Relaxed structures: In0.6875Ga0.3125As0.8125P0.1875/In0.375Al0.625As0.6875P0.3125 on InP(001)

Each layer is strained to the substrate's lattice, and an alloy is one quasirandom cell.

A superlattice of the two layers (Al15As35Ga6In27P13), relaxed in r2SCAN:
96
Lattice="8.3226 0 0 0 8.3226 0 0 0 34.6705" pbc="T T T"
In 4.212 8.297 0.628
Ga 0.01 4.19 0.672
In 4.145 4.159 0.72
In 8.278 8.266 0.658
As 6.361 4.169 2.142
As 2.089 8.316 2.142
As 1.954 4.16 2.172
P 6.239 8.302 2.161
In 2.024 2.048 3.739
In 6.29 2.026 3.674
In 2.042 6.265 3.713
In 6.277 6.282 3.689
As 4.177 2.067 5.217
As 4.159 6.246 5.201
As 8.321 6.357 5.317
As 8.296 1.951 5.372
In 4.142 4.17 6.749
In 0.01 4.182 6.762
In 4.181 8.303 6.801
Ga 8.287 8.28 6.833
P 6.338 8.214 8.207
As 6.232 4.27 8.276
As 1.976 8.316 8.285
As 2.081 4.17 8.356
In 6.281 2.029 9.612
Ga 6.235 6.3 9.644
Ga 2.037 2.068 9.665
Ga 2.094 6.261 9.698
P 4.18 6.305 10.924
As 4.076 2.033 11.003
As 0.078 2.154 11.14
As 8.31 6.19 11.06
In 4.163 4.227 12.405
Ga 0.004 4.19 12.515
In 4.18 8.27 12.561
In 8.304 8.314 12.617
As 2.022 4.19 13.92
As 6.306 4.163 13.923
As 2.096 0 14.126
P 6.226 0.013 14.079
In 6.241 6.247 15.515
In 6.223 2.091 15.554
In 2.095 2.159 15.583
In 2.078 6.188 15.585
As 8.315 2.2 17.136
As 8.304 6.148 17.1
As 4.176 6.227 17.124
As 4.164 2.109 17.2
Al 4.173 4.207 18.523
Al 4.12 8.291 18.476
Al 8.314 4.197 18.553
In 0.042 8.313 18.553
P 2.099 4.267 19.781
P 6.227 4.265 19.802
P 2.222 8.233 19.903
As 6.109 8.238 19.908
In 2.169 2.127 21.225
Al 2.134 6.21 21.193
Al 6.201 6.171 21.239
In 6.163 2.163 21.268
As 0.015 6.231 22.499
As 0.015 2.083 22.675
As 4.156 6.121 22.656
P 4.153 2.192 22.809
In 4.162 0.009 24.143
Al 4.156 4.136 24.145
In 0.003 8.272 24.148
In 0.01 4.203 24.166
As 2.196 4.157 25.622
As 6.133 4.156 25.619
As 2.08 0.009 25.732
As 6.246 0.008 25.732
Al 2.067 2.122 27.034
Al 6.257 2.117 27.043
Al 2.12 6.21 26.977
Al 6.202 6.213 26.986
As 0.006 6.116 28.234
P 0.007 2.203 28.293
As 4.154 2.079 28.422
As 4.154 6.242 28.372
In 0.038 0.011 29.649
Al 0.008 4.145 29.698
Al 4.155 4.188 29.744
Al 4.117 8.291 29.757
P 2.075 4.237 30.983
P 6.251 4.241 30.959
P 2.15 8.229 31.1
As 6.175 8.233 31.103
In 2.12 2.107 32.443
Al 6.255 6.141 32.405
Al 2.077 6.196 32.378
In 6.209 2.165 32.457
As 4.162 6.187 33.724
As 0.007 6.123 33.782
P 4.163 2.101 33.926
As 0.003 2.175 33.967
